Relaxed structures: Fm-3m Mg2Si(110) on Pnma GeS(001)

4 cells of Mg2Si(110) on 3 of GeS(001), with [1-11] along [010]; the film is strained by +1.9% and −1.3% in the plane and +0.0% along its normal. The learned potential PET-MAD placed the film on the substrate, for up to three pairs of terminations. DFT then relaxed up to 6 Å on each side of the interface, with the rest of the substrate held and the rest of the film rigid, and the same atoms of each slab alone.

The interface (60 Ge, 80 Mg, 60 S and 40 Si atoms), relaxed in r2SCAN+rVV10:
240
Lattice="-10.8062 0 0 -3.6021 -10.5188 0 0 0 57.6" pbc="T T F"
Ge -11.7 -10.05 6.658
Ge -8.098 -10.05 6.658
Ge -4.496 -10.05 6.658
S -13.501 -9.042 7.928
S -9.899 -9.042 7.928
S -6.296 -9.042 7.928
S -8.102 -1.595 7.942
S -4.5 -1.595 7.942
S -0.897 -1.595 7.942
Ge -9.907 -6.6 8.416
Ge -6.305 -6.6 8.416
Ge -2.703 -6.6 8.416
Ge -9.903 -1.268 9.537
Ge -6.301 -1.268 9.537
Ge -2.699 -1.268 9.537
S -11.708 -6.887 9.995
S -8.106 -6.887 9.995
S -4.504 -6.887 9.995
S -9.904 -3.631 10.12
S -6.302 -3.631 10.12
S -2.7 -3.631 10.12
Ge -11.7 -9.257 10.724
Ge -8.098 -9.257 10.724
Ge -4.496 -9.257 10.724
Ge -11.703 -3.939 11.712
Ge -8.101 -3.939 11.712
Ge -4.499 -3.939 11.712
S -13.5 -8.911 12.311
S -9.898 -8.911 12.311
S -6.296 -8.911 12.311
S -8.105 -1.595 12.42
S -4.503 -1.595 12.42
S -0.9 -1.595 12.42
Ge -9.906 -6.559 12.968
Ge -6.304 -6.559 12.968
Ge -2.702 -6.559 12.968
Ge -9.906 -1.299 14.015
Ge -6.304 -1.299 14.015
Ge -2.702 -1.299 14.015
S -11.707 -6.854 14.563
S -8.105 -6.854 14.563
S -4.503 -6.854 14.563
S -9.906 -3.664 14.624
S -6.304 -3.664 14.624
S -2.702 -3.664 14.624
Ge -11.707 -9.219 15.173
Ge -8.105 -9.219 15.173
Ge -4.503 -9.219 15.173
Ge -11.707 -3.96 16.219
Ge -8.105 -3.96 16.219
Ge -4.503 -3.96 16.219
S -13.508 -8.924 16.768
S -9.906 -8.924 16.768
S -6.304 -8.924 16.768
S -8.105 -1.595 16.829
S -4.503 -1.595 16.829
S -0.9 -1.595 16.829
Ge -9.906 -6.559 17.378
Ge -6.304 -6.559 17.378
Ge -2.702 -6.559 17.378
Ge -9.906 -1.299 18.424
Ge -6.304 -1.299 18.424
Ge -2.702 -1.299 18.424
S -11.707 -6.854 18.973
S -8.105 -6.854 18.973
S -4.503 -6.854 18.973
S -9.906 -3.664 19.033
S -6.304 -3.664 19.033
S -2.702 -3.664 19.033
Ge -11.707 -9.219 19.582
Ge -8.105 -9.219 19.582
Ge -4.503 -9.219 19.582
Ge -11.707 -3.96 20.629
Ge -8.105 -3.96 20.629
Ge -4.503 -3.96 20.629
S -13.508 -8.924 21.177
S -9.906 -8.924 21.177
S -6.304 -8.924 21.177
S -8.105 -1.595 21.238
S -4.503 -1.595 21.238
S -0.9 -1.595 21.238
Ge -9.906 -6.559 21.787
Ge -6.304 -6.559 21.787
Ge -2.702 -6.559 21.787
Ge -9.906 -1.299 22.833
Ge -6.304 -1.299 22.833
Ge -2.702 -1.299 22.833
S -11.693 -6.875 23.373
S -8.104 -6.869 23.375
S -6.324 -3.658 23.443
S -2.7 -3.655 23.421
S -9.893 -3.632 23.419
S -4.49 -6.903 23.456
Ge -11.763 -9.249 24.046
Ge -8.105 -9.244 24.029
Ge -4.527 -9.332 24.116
Ge -11.681 -3.966 25.029
Ge -4.514 -3.884 24.986
Ge -8.123 -3.908 25.09
S -4.471 -1.565 25.548
S -9.928 -9.076 25.64
S -6.368 -8.991 25.671
S -13.545 -8.863 25.651
Ge -3.162 -6.453 25.673
S -0.894 -1.588 25.651
S -8.163 -1.518 25.654
Ge -6.879 -6.774 26.564
Ge -6.282 -0.998 27.085
Ge -9.941 -1.4 27.345
Ge -2.74 -1.362 27.253
Ge -10.447 -7.528 27.548
S -4.64 -6.819 27.507
S -2.697 -3.81 27.581
S -6.358 -3.702 27.649
S -9.944 -3.775 27.687
S -8.144 -7.785 28.437
S -11.478 -9.247 28.696
Ge -4.574 -4.735 28.656
Ge -11.775 -3.444 29.225
Ge -8.098 -4.113 29.306
Mg -9.06 -6.327 30.344
Mg -6.772 0 30.498
Mg -6.907 -8.493 30.559
Mg -12.555 -8.181 30.595
Si -11.613 -5.455 30.69
Mg -1.487 -0.423 30.734
Si -4.352 -8.251 30.825
Si -4.173 -0.444 30.772
Mg -5.221 -2.795 30.932
Si -7.857 -2.394 30.862
Mg -3.523 -5.73 31.003
Mg -10.217 -3.302 31.547
Si -8.013 -6.858 32.831
Mg -8.781 -9.535 32.94
Si -11.511 -9.346 32.943
Mg -7.148 -4.21 32.886
Mg -3.466 -9.41 33.015
Mg -5.332 -6.955 32.998
Mg -10.677 -6.807 33.055
Si -4.412 -4.256 33.052
Mg -1.748 -4.193 33.094
Mg -3.425 -1.58 33.052
Si -0.712 -1.587 33.075
Mg -8.799 -1.328 33.129
Mg -7.105 -8.165 35.23
Mg -12.457 -8.128 35.239
Mg -8.848 -5.509 35.208
Si -7.95 -2.869 35.233
Si -4.382 -8.156 35.291
Mg -3.506 -5.557 35.268
Si -11.572 -5.506 35.268
Mg -10.648 -2.896 35.275
Mg -5.268 -2.887 35.252
Si -4.343 -0.258 35.274
Mg -7.018 -0.192 35.256
Mg -1.635 -0.247 35.285
Si -11.565 -9.455 37.491
Mg -8.855 -9.453 37.49
Mg -3.467 -9.457 37.491
Mg -10.671 -6.827 37.491
Si -7.963 -6.826 37.491
Mg -5.253 -6.823 37.49
Mg -7.069 -4.198 37.491
Si -4.361 -4.196 37.491
Mg -1.651 -4.193 37.49
Mg -8.855 -1.564 37.49
Mg -3.467 -1.568 37.491
Si -0.759 -1.566 37.491
Mg -12.458 -8.138 39.725
Mg -7.069 -8.142 39.726
Si -4.361 -8.14 39.726
Si -11.565 -5.511 39.726
Mg -8.855 -5.508 39.725
Mg -3.467 -5.513 39.726
Mg -10.671 -2.883 39.726
Si -7.963 -2.881 39.726
Mg -5.253 -2.878 39.725
Mg -7.069 -0.253 39.726
Si -4.361 -0.251 39.726
Mg -1.651 -0.249 39.725
Si -11.565 -9.455 41.96
Mg -8.855 -9.453 41.96
Mg -3.467 -9.457 41.96
Mg -10.671 -6.827 41.96
Si -7.963 -6.826 41.96
Mg -5.253 -6.823 41.96
Mg -7.069 -4.198 41.96
Si -4.361 -4.196 41.96
Mg -1.651 -4.193 41.96
Mg -8.855 -1.564 41.96
Mg -3.467 -1.568 41.96
Si -0.759 -1.566 41.96
Mg -12.458 -8.138 44.194
Mg -7.069 -8.142 44.195
Si -4.361 -8.14 44.195
Si -11.565 -5.511 44.195
Mg -8.855 -5.508 44.194
Mg -3.467 -5.513 44.195
Mg -10.671 -2.883 44.195
Si -7.963 -2.881 44.195
Mg -5.253 -2.878 44.194
Mg -7.069 -0.253 44.195
Si -4.361 -0.251 44.195
Mg -1.651 -0.249 44.194
Si -11.565 -9.455 46.429
Mg -8.855 -9.453 46.429
Mg -3.467 -9.457 46.429
Mg -10.671 -6.827 46.429
Si -7.963 -6.826 46.429
Mg -5.253 -6.823 46.429
Mg -7.069 -4.198 46.429
Si -4.361 -4.196 46.429
Mg -1.651 -4.193 46.429
Mg -8.855 -1.564 46.429
Mg -3.467 -1.568 46.429
Si -0.759 -1.566 46.429
Mg -12.447 -8.16 48.676
Mg -7.079 -8.118 48.677
Si -4.36 -8.139 48.703
Si -11.564 -5.509 48.703
Mg -8.845 -5.53 48.676
Mg -3.477 -5.488 48.677
Mg -10.681 -2.858 48.677
Si -7.962 -2.88 48.703
Mg -5.243 -2.901 48.676
Mg -1.641 -0.271 48.676
Mg -7.079 -0.229 48.677
Si -4.36 -0.25 48.703
Mg -3.404 -9.576 50.796
Mg -8.922 -9.334 50.796
Mg -10.608 -6.946 50.796
Mg -5.319 -6.704 50.796
Mg -7.006 -4.316 50.796
Mg -1.717 -4.075 50.796
Mg -3.404 -1.687 50.796
Mg -8.922 -1.445 50.796
Si -11.569 -9.457 50.908
Si -7.967 -6.827 50.908
Si -4.365 -4.197 50.908
Si -0.763 -1.567 50.908

The strained slab of Fm-3m Mg2Si(110) alone (80 Mg and 40 Si atoms), relaxed in r2SCAN+rVV10:
120
Lattice="-10.8062 0 0 -3.6021 -10.5188 0 0 0 33.6" pbc="T T F"
Si -4.412 -8.15 6.747
Si -11.615 -5.521 6.747
Si -8.015 -2.892 6.746
Si -4.412 -0.26 6.746
Mg -7.054 -8.271 6.858
Mg -12.572 -8.029 6.86
Mg -3.452 -5.643 6.861
Mg -8.969 -5.399 6.86
Mg -10.656 -3.013 6.861
Mg -5.367 -2.768 6.859
Mg -7.054 -0.384 6.862
Mg -1.767 -0.138 6.864
Si -11.615 -9.465 8.949
Si -8.012 -6.835 8.949
Si -4.41 -4.206 8.95
Si -0.808 -1.577 8.95
Mg -8.893 -9.489 8.981
Mg -3.528 -9.441 8.979
Mg -5.291 -6.859 8.982
Mg -10.732 -6.812 8.98
Mg -7.13 -4.181 8.98
Mg -1.69 -4.229 8.982
Mg -8.894 -1.6 8.981
Mg -3.528 -1.553 8.981
Mg -7.115 -8.165 11.212
Si -4.411 -8.151 11.244
Mg -12.512 -8.139 11.212
Si -11.616 -5.522 11.245
Mg -8.91 -5.508 11.213
Mg -3.512 -5.535 11.212
Mg -10.717 -2.906 11.213
Si -8.012 -2.891 11.245
Mg -5.308 -2.879 11.213
Mg -7.115 -0.276 11.212
Si -4.411 -0.263 11.245
Mg -1.705 -0.249 11.213
Si -11.616 -9.467 13.437
Mg -8.906 -9.464 13.436
Mg -3.518 -9.469 13.437
Mg -10.722 -6.839 13.437
Si -8.014 -6.837 13.437
Mg -5.304 -6.835 13.436
Mg -7.12 -4.209 13.437
Si -4.412 -4.208 13.437
Mg -1.702 -4.205 13.436
Mg -8.906 -1.575 13.436
Mg -3.518 -1.58 13.437
Si -0.81 -1.578 13.437
Mg -7.12 -8.154 15.671
Si -4.412 -8.152 15.671
Mg -12.508 -8.15 15.671
Si -11.616 -5.522 15.671
Mg -8.906 -5.52 15.671
Mg -3.518 -5.524 15.671
Mg -10.722 -2.894 15.671
Si -8.014 -2.893 15.671
Mg -5.304 -2.89 15.671
Mg -7.12 -0.265 15.671
Si -4.412 -0.263 15.671
Mg -1.702 -0.261 15.671
Si -11.616 -9.467 17.906
Mg -8.906 -9.464 17.905
Mg -3.518 -9.469 17.906
Mg -10.722 -6.839 17.906
Si -8.014 -6.837 17.906
Mg -5.304 -6.835 17.905
Mg -7.12 -4.209 17.906
Si -4.412 -4.208 17.906
Mg -1.702 -4.205 17.905
Mg -8.906 -1.575 17.905
Mg -3.518 -1.58 17.906
Si -0.81 -1.578 17.906
Mg -7.12 -8.154 20.141
Si -4.412 -8.152 20.141
Mg -12.508 -8.15 20.14
Si -11.616 -5.522 20.141
Mg -8.906 -5.52 20.14
Mg -3.518 -5.524 20.141
Mg -10.722 -2.894 20.141
Si -8.014 -2.893 20.141
Mg -5.304 -2.89 20.14
Mg -7.12 -0.265 20.141
Si -4.412 -0.263 20.141
Mg -1.702 -0.261 20.14
Si -11.616 -9.467 22.375
Mg -8.906 -9.464 22.375
Mg -3.518 -9.469 22.375
Mg -10.722 -6.839 22.375
Si -8.014 -6.837 22.375
Mg -5.304 -6.835 22.375
Mg -7.12 -4.209 22.375
Si -4.412 -4.208 22.375
Mg -1.702 -4.205 22.375
Mg -8.906 -1.575 22.375
Mg -3.518 -1.58 22.375
Si -0.81 -1.578 22.375
Mg -12.498 -8.172 24.622
Si -4.411 -8.151 24.649
Mg -7.13 -8.13 24.623
Si -11.615 -5.521 24.649
Mg -8.896 -5.542 24.622
Mg -3.528 -5.5 24.623
Mg -10.732 -2.87 24.623
Si -8.013 -2.891 24.649
Mg -5.294 -2.912 24.622
Si -4.411 -0.262 24.649
Mg -1.692 -0.283 24.622
Mg -7.13 -0.24 24.623
Mg -3.455 -9.588 26.741
Mg -8.973 -9.346 26.742
Mg -10.659 -6.958 26.741
Mg -5.37 -6.716 26.742
Mg -7.057 -4.328 26.741
Mg -1.768 -4.086 26.742
Mg -3.455 -1.698 26.741
Mg -8.973 -1.457 26.742
Si -11.62 -9.468 26.854
Si -8.018 -6.839 26.854
Si -4.416 -4.209 26.854
Si -0.814 -1.579 26.854
